Relaxed crystal structures

K2Ca2Si2O7 (P63/mcm), relaxed in r2SCAN:
{"group": "P6_3/mcm", "cell": {"a": 9.825, "c": 14.111}, "sites": [["K", "12k", 0.3271, 0, 0.0876], ["Ca", "2a", 0, 0, 0.25], ["Ca", "2b", 0, 0, 0], ["Ca", "4c", "1/3", "2/3", 0.25], ["Ca", "4d", "1/3", "2/3", 0], ["Si", "12k", 0.3315, 0, 0.6401], ["O", "6g", 0.7281, 0, 0.25], ["O", "12k", 0.187, 0, 0.5875], ["O", "24l", 0.1577, 0.4996, 0.6217]]}
